Relaxed surfaces of AlMg2Ir (F-43m)

Miller indices refer to the conventional cell with roughly a = 6.3 Å. A slab's termination, or an adsorbate's site, needn't be the most stable one. Unless it was free, the lattice is the bulk crystal's, which may come from another functional.

A (100) slab (6 Al, 6 Ir and 12 Mg atoms), relaxed in RPBE:
24
Lattice="6.3952 0 0 0 6.3952 0 0 0 23.9128" pbc="T T F"
Mg 3.198 3.198 7.379
Al 0 3.198 7.622
Mg 1.398 0.718 7.79
Mg 4.998 5.677 7.79
Ir 4.902 1.662 8.923
Ir 1.493 4.733 8.923
Mg 3.198 0 10.15
Al 3.198 3.198 10.23
Al 0 0 10.364
Mg 0 3.198 10.433
Ir 1.692 1.599 11.956
Mg 4.649 1.599 11.956
Mg 1.746 4.796 11.956
Ir 4.703 4.796 11.956
Mg 0 0 13.48
Al 0 3.198 13.548
Al 3.198 0 13.683
Mg 3.198 3.198 13.763
Ir 4.902 1.535 14.989
Ir 1.493 4.86 14.989
Mg 1.398 2.479 16.123
Mg 4.998 3.916 16.123
Al 0 0 16.29
Mg 3.198 0 16.533

A (100) slab with C added as an adsorbate (6 Al, 1 C, 6 Ir and 12 Mg atoms), relaxed in RPBE with the first 14 atoms held:
25
Lattice="6.3952 0 0 0 6.3952 0 0 0 23.9128" pbc="T T F"
Mg 3.198 3.198 6.129
Al 0 3.198 6.372
Mg 1.398 0.718 6.54
Mg 4.998 5.677 6.54
Ir 4.902 1.662 7.673
Ir 1.493 4.733 7.673
Mg 3.198 0 8.9
Al 3.198 3.198 8.98
Al 0 0 9.114
Mg 0 3.198 9.183
Ir 1.692 1.599 10.706
Mg 4.649 1.599 10.706
Mg 1.746 4.796 10.706
Ir 4.703 4.796 10.706
Al 6.38 3.206 12.279
Al 3.277 0.006 12.357
Mg 0.065 0.096 12.361
Mg 2.899 2.851 12.629
Ir 1.701 4.888 13.651
Ir 4.887 1.664 13.8
Mg 4.535 4.523 14.218
Mg 2.725 0.625 15.195
Mg 0.54 2.99 15.324
C 0.844 5.162 15.346
Al 6.132 0.369 15.439

A (100) slab with C added as an adsorbate (6 Al, 1 C, 6 Ir and 12 Mg atoms), relaxed in RPBE with the first 14 atoms held:
25
Lattice="6.3952 0 0 0 6.3952 0 0 0 23.9128" pbc="T T F"
Mg 3.198 3.198 6.129
Al 0 3.198 6.372
Mg 1.398 0.718 6.54
Mg 4.998 5.677 6.54
Ir 4.902 1.662 7.673
Ir 1.493 4.733 7.673
Mg 3.198 0 8.9
Al 3.198 3.198 8.98
Al 0 0 9.114
Mg 0 3.198 9.183
Ir 1.692 1.599 10.706
Mg 4.649 1.599 10.706
Mg 1.746 4.796 10.706
Ir 4.703 4.796 10.706
Mg 0.031 0.073 12.223
Al 6.25 3.364 12.336
Al 3.261 6.324 12.445
Mg 3.091 3.109 12.531
Ir 1.519 4.907 13.684
Ir 4.956 1.609 13.907
C 3.233 2.019 14.637
Mg 1.071 2.429 14.721
Al 6.111 6.023 14.95
Mg 4.199 3.903 15.264
Mg 2.927 0.031 15.414

A (100) slab with CH3 added as an adsorbate (6 Al, 1 C, 3 H, 6 Ir and 12 Mg atoms), relaxed in RPBE with the first 14 atoms held:
28
Lattice="6.3952 0 0 0 6.3952 0 0 0 23.9128" pbc="T T F"
Mg 3.198 3.198 6.129
Al 0 3.198 6.372
Mg 1.398 0.718 6.54
Mg 4.998 5.677 6.54
Ir 4.902 1.662 7.673
Ir 1.493 4.733 7.673
Mg 3.198 0 8.9
Al 3.198 3.198 8.98
Al 0 0 9.114
Mg 0 3.198 9.183
Ir 1.692 1.599 10.706
Mg 4.649 1.599 10.706
Mg 1.746 4.796 10.706
Ir 4.703 4.796 10.706
Mg 6.281 6.252 12.252
Al 0.196 2.994 12.429
Al 3.023 0.164 12.517
Mg 3.464 3.425 12.559
Ir 4.85 1.49 13.77
Ir 1.523 4.809 13.769
Al 0.366 0.329 14.896
Mg 2.544 2.504 15.043
Mg 5.836 3.619 15.203
Mg 3.657 5.804 15.235
C 4.692 4.638 16.977
H 4.897 3.63 17.392
H 3.682 4.839 17.393
H 5.377 5.326 17.5

A (100) slab (6 Al, 6 Ir and 12 Mg atoms), relaxed in RPBE with the first 14 atoms held:
24
Lattice="6.3952 0 0 0 6.3952 0 0 0 23.9128" pbc="T T F"
Mg 3.198 3.198 6.129
Al 0 3.198 6.372
Mg 1.398 0.718 6.54
Mg 4.998 5.677 6.54
Ir 4.902 1.662 7.673
Ir 1.493 4.733 7.673
Mg 3.198 0 8.9
Al 3.198 3.198 8.98
Al 0 0 9.114
Mg 0 3.198 9.183
Ir 1.692 1.599 10.706
Mg 4.649 1.599 10.706
Mg 1.746 4.796 10.706
Ir 4.703 4.796 10.706
Mg 0.099 0.121 12.269
Al 6.206 3.392 12.386
Mg 2.962 2.994 12.547
Al 3.375 6.23 12.479
Ir 4.877 1.59 13.807
Ir 1.563 4.907 13.81
Al 6.143 6.174 14.993
Mg 2.857 0.478 15.211
Mg 0.441 2.893 15.176
Mg 3.743 3.775 15.158
